Relaxed surfaces of Ca7AgCu6O12Cl4 (Amm2)

Miller indices refer to the conventional cell with roughly a = 5.4 Å, b = 5.4 Å, c = 27.6 Å. A slab's termination, or an adsorbate's site, needn't be the most stable one. Unless it was free, the lattice is the bulk crystal's, which may come from another functional.

A (124) slab (5 Ag, 35 Ca, 20 Cl, 30 Cu and 60 O atoms, net moment 0.9 μB), relaxed in r2SCAN+rVV10 with the first 52 atoms held:
150
Lattice="12.0409 0 0 3.6125 14.6649 0 0 0 26.3951" pbc="T T F"
Cl 4.816 5.844 11.13
O 5.399 11.059 11.09
Cu 8.428 2.846 11.363
Cu 3.612 14.2 11.486
Cu 7.224 10.771 11.569
Cl 10.837 7.827 11.82
Ca 2.408 4.392 11.9
Ca 6.02 1.016 12.001
O 4.216 2.714 11.951
O 10.238 2.713 11.954
O 9.049 10.7 12.124
Ca 13.245 12.171 12.056
O 5.418 14.018 12.059
O 11.439 14.017 12.061
Ca 4.816 8.92 12.2
O 3.065 10.676 12.192
Cl 8.428 5.403 12.252
Cu 12.041 2.444 12.498
Cu 7.224 13.801 12.623
Cu 10.837 10.374 12.706
Ca 6.02 4.013 13.043
Cl 2.408 7.435 12.958
Ca 9.632 0.584 13.126
O 1.803 2.317 13.091
O 7.825 2.316 13.094
Ag 8.428 8.233 13.236
Ca 4.816 11.923 13.244
O 9.031 13.622 13.199
O 15.05 13.622 13.196
O 6.567 10.292 13.296
Cl 12.041 5.053 13.405
O 12.624 10.269 13.364
Cu 3.612 2.055 13.637
Cu 14.449 9.98 13.843
Cu 10.837 13.409 13.761
Cl 6.02 7.036 14.094
O 5.421 1.922 14.229
O 11.44 1.923 14.226
Ca 9.632 3.601 14.175
Ca 1.204 0.225 14.276
Ca 8.428 11.38 14.33
O 6.623 13.226 14.336
O 12.642 13.227 14.334
O 4.233 9.909 14.398
Cl 3.612 4.612 14.526
Ca 12.041 8.129 14.475
O 10.29 9.885 14.466
Cu 7.224 1.654 14.773
Cu 14.449 13.011 14.897
Cu 6.02 9.583 14.98
Cl 9.632 6.644 15.233
Ca 1.204 3.222 15.318
Cl 6.079 6.707 7.441
O 11.852 0.606 7.54
O 6.987 11.128 7.542
O 12.887 11.997 7.795
Ca 14.345 10.357 7.938
Cu 10.784 5.019 8.03
Ag 6.5 9.117 7.958
Cu 8.61 11.458 8.139
O 11.834 3.608 8.156
Cu 1.37 0.408 8.25
Cl 12.039 8.849 8.401
Cl 9.465 6.595 8.477
Ca 14.246 13.614 8.534
O 6.717 14.612 8.48
Ca 3.937 5.424 8.614
Ca 7.33 2.153 8.71
O 5.632 3.879 8.668
O 9.034 0.678 8.797
O 3.839 11.881 8.794
O 10.26 11.684 8.861
Cu 1.331 3.57 9.08
Cu 4.743 0.119 9.234
Ca 5.997 12.403 9.232
Cl 3.786 8.458 9.292
Cu 12.064 11.488 9.306
Ca 10.854 1.919 9.379
O 3.093 3.544 9.699
O 8.992 3.575 9.718
Ca 7.274 5.265 9.656
O 6.53 0.31 9.791
O 0.562 0.366 9.9
Cl 13.359 6.054 9.86
Ca 9.759 9.66 10.043
O 13.739 11.024 10.044
O 7.949 11.402 9.964
Cu 4.876 3.183 10.207
Cu 12.011 14.602 10.33
Cu 3.545 11.198 10.468
Cl 7.278 8.191 10.572
Ag 13.31 8.803 10.838
Ca 2.44 1.32 10.89
O 6.62 3.111 10.898
O 12.607 3.183 10.853
Ca 10.824 4.793 10.862
Ca 9.647 12.717 10.933
O 13.812 14.216 10.876
O 7.854 14.467 11.026
O 11.35 11.124 11.056
O 3.048 1.525 15.379
O 9.036 1.576 15.423
O 4.212 12.855 15.429
Ca 8.461 14.438 15.397
Ag 3.596 7.416 15.465
O 13.801 9.526 15.5
Ca 12 11.174 15.46
O 7.774 9.472 15.583
O 10.308 12.899 15.576
Cl 7.109 4.342 15.785
Cu 10.865 1.276 15.929
Cu 6.026 12.618 16
Cu 9.55 9.18 16.12
O 0.674 1.14 16.421
Ca 4.745 2.744 16.406
O 6.584 1.315 16.49
Ca 3.7 10.718 16.453
O 7.828 12.409 16.531
Cl 13.3 6.541 16.588
O 13.965 12.394 16.694
Ca 7.263 7.229 16.773
O 11.306 8.918 16.831
O 5.414 9.03 16.754
Cl 11.001 3.904 16.882
Ca 12.172 14.004 16.948
Cu 2.455 0.884 17.108
Cu 9.614 12.252 17.243
Cu 13.167 8.802 17.272
O 4.282 0.547 17.627
Ca 8.543 2.386 17.607
Ca 7.161 10.39 17.638
Ca 3.701 13.692 17.57
O 10.433 0.782 17.703
Ag 10.568 6.718 17.736
O 5.424 12.023 17.683
O 8.791 8.703 17.789
O 11.518 11.762 17.798
Cl 2.443 3.528 17.903
Cu 3.942 8.387 17.974
Cu 13.261 11.069 18.007
Cu 6.058 0.599 18.155
O 2.561 9.675 18.223
Cl 4.949 6.483 18.273
Ca 12.275 1.956 18.512
O 1.649 0.223 18.719
O 7.72 0.61 18.7
Cl 8.604 5.347 18.739
Ca 7.08 13.38 18.678
Ca 10.366 10.014 18.753
O 8.782 11.615 18.809

A (126) slab (5 Ag, 35 Ca, 20 Cl, 30 Cu and 60 O atoms, net moment 5.7 μB), relaxed in r2SCAN+rVV10 with the first 57 atoms held:
150
Lattice="12.0409 0 0 -3.612 15.6222 0 0 0 25.6933" pbc="T T F"
Ca 9.632 2.267 10.902
Cu 7.224 12.584 10.851
O 6.567 9.015 11.006
O 0.583 8.981 11.07
Cu 7.224 0.253 11.21
Ca 4.816 10.636 11.193
Cl 6.02 5.676 11.322
Cl 3.612 3.216 11.397
O 3.009 12.324 11.393
O 9.031 12.323 11.395
Cu 2.408 8.626 11.503
Ca 1.204 13.943 11.56
O 3.008 0.04 11.78
O 9.027 0.041 11.778
Ca 0 6.703 11.858
Cu -1.204 12.03 11.92
Ca 1.204 1.725 11.977
O 4.233 8.475 12.041
O -1.751 8.442 12.105
Ca 8.428 9.94 12.188
Cu 7.224 15.324 12.28
Cl 9.632 5.123 12.392
Cl 7.224 2.701 12.487
O 0.601 11.767 12.46
O 6.623 11.766 12.463
Cu 6.02 8.068 12.57
Ca 4.816 13.42 12.645
Ag 3.612 5.872 12.782
O -3.007 15.106 12.846
O 3.012 15.108 12.843
Ca 4.816 1.153 13.037
Cu 2.408 11.471 12.986
O 1.751 7.901 13.142
O 7.807 7.868 13.206
Ca 0 9.522 13.328
Cu -1.204 14.762 13.345
Cl 10.836 2.102 13.532
Cl 1.204 4.563 13.457
O -1.807 11.21 13.528
O 4.215 11.209 13.53
Cu 9.632 7.512 13.638
Ca 8.428 12.829 13.695
O 0.599 14.55 13.913
O 6.621 14.548 13.915
Ca 7.224 5.589 13.993
Ca 8.428 0.611 14.112
Cu 6.02 10.917 14.055
O 5.473 7.328 14.24
O -0.583 7.361 14.176
Ca 3.612 8.827 14.323
Cu 2.408 14.21 14.415
Cl 4.816 4.01 14.527
Cl 2.408 1.588 14.622
O 1.807 10.652 14.598
O 7.826 10.654 14.596
Cu 1.204 6.955 14.705
Ca 0 12.307 14.78
Cl 8.656 3.394 6.367
O 0.665 2.415 7.649
O -1.396 13.422 7.573
Ca 11.037 3.745 7.69
Cl -0.873 6.618 7.657
Ca 9.436 8.836 7.812
O 1.955 10.263 7.794
O 7.967 10.676 7.923
Cu -3.008 14.037 7.958
Cu 8.44 2.135 8.066
Cl 4.759 4.617 8.124
Ca 6.094 12.165 8.1
O 4.399 14.013 8.25
Ag 0.935 8.42 8.268
Cu 3.606 10.092 8.337
Ca 2.679 2.845 8.44
Cl 7.417 7.102 8.356
Ca 2.53 15.457 8.414
O 4.438 1.422 8.585
Cu 0.049 13.5 8.616
O 10.292 1.797 8.705
O -0.783 9.935 8.837
O 5.388 10.119 8.822
Cu 0.064 1.406 9.063
Ca -2.339 11.641 9.109
O 7.691 13.601 9.119
O 1.781 13.503 9.266
Cu 7.212 9.756 9.369
Ca 5.985 15.148 9.447
O 7.704 1.314 9.555
O 1.813 1.092 9.729
Cu 3.637 13.119 9.721
Cl 2.257 6.471 9.847
Ca 4.865 7.758 9.821
Ca 5.835 2.804 9.853
Ca 1.204 11.024 9.939
O 9.01 9.501 9.963
Cu 3.659 0.683 10.098
O 3.103 9.558 10.066
O 5.432 12.827 10.321
O -0.662 12.867 10.312
Cl -0.157 4.029 10.366
Cu -1.222 9.162 10.465
Ca -2.403 14.569 10.642
O 11.466 0.655 10.71
O 5.412 0.542 10.776
Ag 8.449 7.033 10.777
Ag 10.77 4.607 14.744
O -1.727 13.997 14.956
O 4.253 13.955 14.968
Cu -2.405 10.423 15.133
O 2.971 6.726 15.285
O 8.95 6.859 15.25
Ca 8.382 15.608 15.308
Cu 6.075 13.634 15.496
Ca 7.233 8.425 15.639
O -0.573 10.088 15.611
O 5.394 10.072 15.578
Cl 6.09 0.972 15.748
Cl 8.466 3.623 15.69
Cu 4.767 6.52 15.816
Ca 3.601 11.654 15.931
Ca 2.506 4.412 16.035
O 7.912 13.323 15.963
O 1.687 13.543 16.015
Cu 1.207 9.773 16.185
Ca 0.008 15.231 16.18
O 6.6 6.037 16.361
O 0.682 6.08 16.401
Ca -1.201 7.73 16.372
O 2.997 9.327 16.612
Cl 9.599 0.506 16.711
Cu -2.359 13.261 16.65
Cu 8.429 5.857 16.833
O 9.124 9.748 16.768
Ca 7.109 11.218 16.908
O 5.423 12.747 16.933
Cl 0.337 3.046 17.108
Cu -0.672 4.954 17.246
Cu 4.754 9.304 17.242
Ag 5.628 4.322 17.264
O 3.972 5.779 17.325
O -0.7 12.577 17.25
Ca 3.848 14.352 17.277
Ca 2.247 7.387 17.511
O 0.479 8.881 17.641
Cu 1.135 12.677 17.603
O 10.019 6.046 17.707
Cl -2.247 15.434 17.744
O 6.404 9.19 17.756
Ca -1.091 10.485 17.845
Cl 4.002 2.634 17.872
O 2.802 12.539 18.081
